Relaxed surfaces of Pt2SiGa (Pmn21)

Miller indices refer to the conventional cell with roughly a = 3.5 Å, b = 5.7 Å, c = 6.2 Å. A slab's termination, or an adsorbate's site, needn't be the most stable one. Unless it was free, the lattice is the bulk crystal's, which may come from another functional.

A (101) slab (6 Ga, 12 Pt and 6 Si atoms), relaxed in RPBE with the first 14 atoms held:
24
Lattice="5.7812 0 0 0 7.2144 0 0 0 22.3916" pbc="T T F"
Si 0.417 1.528 6.17
Si 5.364 5.135 6.17
Pt 4.363 0.04 6.762
Pt 1.418 3.648 6.762
Pt 4.437 3.045 6.912
Pt 1.345 6.652 6.912
Ga 2.576 1.538 7.835
Ga 3.205 5.145 7.835
Si 0.411 3.3 8.943
Si 5.37 6.907 8.943
Pt 4.405 1.815 9.778
Pt 1.376 5.422 9.778
Pt 1.357 1.224 10.111
Pt 4.424 4.831 10.111
Ga 2.568 3.336 10.871
Ga 3.213 6.943 10.871
Si 5.41 1.463 12.111
Si 0.371 5.07 12.111
Pt 4.362 3.573 12.877
Pt 1.419 7.18 12.877
Pt 1.354 2.959 13.038
Pt 4.427 6.566 13.038
Ga 3.256 1.477 13.767
Ga 2.525 5.085 13.767

A (101) slab with H added as an adsorbate (6 Ga, 1 H, 12 Pt and 6 Si atoms), relaxed in RPBE with the first 14 atoms held:
25
Lattice="5.7812 0 0 0 7.2144 0 0 0 22.3916" pbc="T T F"
Ga 3.26 1.493 6.09
Ga 2.521 5.1 6.09
Pt 1.342 2.969 6.794
Pt 4.44 6.576 6.794
Pt 4.361 3.589 6.994
Pt 1.42 7.196 6.994
Si 5.412 1.476 7.766
Si 0.369 5.084 7.766
Ga 2.541 3.341 8.943
Ga 3.24 6.949 8.943
Pt 1.357 1.224 9.781
Pt 4.424 4.831 9.781
Pt 4.405 1.815 10.113
Pt 1.376 5.422 10.113
Si 0.376 3.31 10.891
Si 5.397 6.903 10.864
Ga 2.547 1.583 12.062
Ga 3.232 5.178 12.097
Pt 4.453 3.067 12.887
Pt 4.371 0.084 13.001
Pt 1.327 6.671 12.95
Pt 1.395 3.696 13.072
Si 0.417 1.561 13.665
Si 5.346 5.175 13.851
H 5.033 5.221 15.321

A (101) slab with H added as an adsorbate (6 Ga, 1 H, 12 Pt and 6 Si atoms), relaxed in RPBE with the first 14 atoms held:
25
Lattice="5.7812 0 0 0 7.2144 0 0 0 22.3916" pbc="T T F"
Si 0.417 1.528 6.17
Si 5.364 5.135 6.17
Pt 4.363 0.04 6.762
Pt 1.418 3.648 6.762
Pt 4.437 3.045 6.912
Pt 1.345 6.652 6.912
Ga 2.576 1.538 7.835
Ga 3.205 5.145 7.835
Si 0.411 3.3 8.943
Si 5.37 6.907 8.943
Pt 4.405 1.815 9.778
Pt 1.376 5.422 9.778
Pt 1.357 1.224 10.111
Pt 4.424 4.831 10.111
Ga 2.567 3.327 10.862
Ga 3.214 6.951 10.862
Si 0.375 5.064 12.135
Si 5.377 1.455 12.178
Pt 4.35 3.548 12.815
Pt 1.462 7.199 12.864
Pt 1.386 2.926 13.026
Pt 4.431 6.581 12.994
Ga 2.54 5.076 13.758
Ga 3.24 1.474 14.121
H 3.61 1.414 15.651

A (101) slab with CO added as an adsorbate (1 C, 6 Ga, 1 O, 12 Pt and 6 Si atoms), relaxed in RPBE with the first 14 atoms held:
26
Lattice="5.7812 0 0 0 7.2144 0 0 0 22.3916" pbc="T T F"
Ga 3.26 1.493 6.09
Ga 2.521 5.1 6.09
Pt 1.342 2.969 6.794
Pt 4.44 6.576 6.794
Pt 4.361 3.589 6.994
Pt 1.42 7.196 6.994
Si 5.412 1.476 7.766
Si 0.369 5.084 7.766
Ga 2.541 3.341 8.943
Ga 3.24 6.949 8.943
Pt 1.357 1.224 9.781
Pt 4.424 4.831 9.781
Pt 4.405 1.815 10.113
Pt 1.376 5.422 10.113
Si 0.395 3.303 10.74
Si 5.391 6.907 10.857
Ga 2.642 1.813 12.098
Ga 3.198 5.047 12.125
Pt 1.146 3.725 12.949
Pt 1.305 6.757 12.904
Pt 4.288 0.138 12.982
Si 0.319 1.6 13.601
Si 5.304 5.329 13.789
Pt 4.349 3.195 14.12
C 3.369 2.881 15.724
O 2.843 2.716 16.741

A (101) slab with CO added as an adsorbate (1 C, 6 Ga, 1 O, 12 Pt and 6 Si atoms), relaxed in RPBE with the first 14 atoms held:
26
Lattice="5.7812 0 0 0 7.2144 0 0 0 22.3916" pbc="T T F"
Si 0.417 1.528 6.17
Si 5.364 5.135 6.17
Pt 4.363 0.04 6.762
Pt 1.418 3.648 6.762
Pt 4.437 3.045 6.912
Pt 1.345 6.652 6.912
Ga 2.576 1.538 7.835
Ga 3.205 5.145 7.835
Si 0.411 3.3 8.943
Si 5.37 6.907 8.943
Pt 4.405 1.815 9.778
Pt 1.376 5.422 9.778
Pt 1.357 1.224 10.111
Pt 4.424 4.831 10.111
Ga 3.235 6.943 10.84
Ga 2.519 3.339 11.022
Si 5.512 1.489 12.061
Si 0.445 5.069 12.08
Pt 4.429 3.594 12.794
Pt 1.483 7.192 12.836
Pt 4.501 6.563 12.994
Pt 1.37 2.995 13.488
Ga 3.376 1.47 13.663
Ga 2.631 5.145 13.813
C 0.813 2.762 15.315
O 0.445 2.648 16.407

A (101) slab with CO added as an adsorbate (1 C, 6 Ga, 1 O, 12 Pt and 6 Si atoms), relaxed in RPBE with the first 14 atoms held:
26
Lattice="5.7812 0 0 0 7.2144 0 0 0 22.3916" pbc="T T F"
Ga 3.26 1.493 6.09
Ga 2.521 5.1 6.09
Pt 1.342 2.969 6.794
Pt 4.44 6.576 6.794
Pt 4.361 3.589 6.994
Pt 1.42 7.196 6.994
Si 5.412 1.476 7.766
Si 0.369 5.084 7.766
Ga 2.541 3.341 8.943
Ga 3.24 6.949 8.943
Pt 1.357 1.224 9.781
Pt 4.424 4.831 9.781
Pt 4.405 1.815 10.113
Pt 1.376 5.422 10.113
Si 0.399 3.3 10.853
Si 5.346 6.897 10.957
Ga 2.663 1.489 12.031
Ga 3.232 5.225 12.049
Pt 1.233 6.663 12.797
Pt 4.448 3.061 12.918
Pt 1.442 3.656 13.06
Pt 4.295 0.025 13.619
Si 0.441 1.555 13.567
Si 5.402 5.095 13.723
C 3.549 0.231 15.377
O 3.093 0.352 16.432

A (101) slab (6 Ga, 12 Pt and 6 Si atoms), relaxed in RPBE with the first 14 atoms held:
24
Lattice="5.7812 0 0 0 7.2144 0 0 0 22.3916" pbc="T T F"
Ga 3.26 1.493 6.09
Ga 2.521 5.1 6.09
Pt 1.342 2.969 6.794
Pt 4.44 6.576 6.794
Pt 4.361 3.589 6.994
Pt 1.42 7.196 6.994
Si 5.412 1.476 7.766
Si 0.369 5.084 7.766
Ga 2.541 3.341 8.943
Ga 3.24 6.949 8.943
Pt 1.357 1.224 9.781
Pt 4.424 4.831 9.781
Pt 4.405 1.815 10.113
Pt 1.376 5.422 10.113
Si 0.391 3.297 10.87
Si 5.389 6.903 10.868
Ga 2.577 1.509 12.048
Ga 3.204 5.118 12.048
Pt 4.419 3.022 12.995
Pt 1.363 6.628 12.999
Pt 4.383 0.012 13.076
Pt 1.4 3.619 13.077
Si 0.416 1.507 13.672
Si 5.367 5.113 13.673
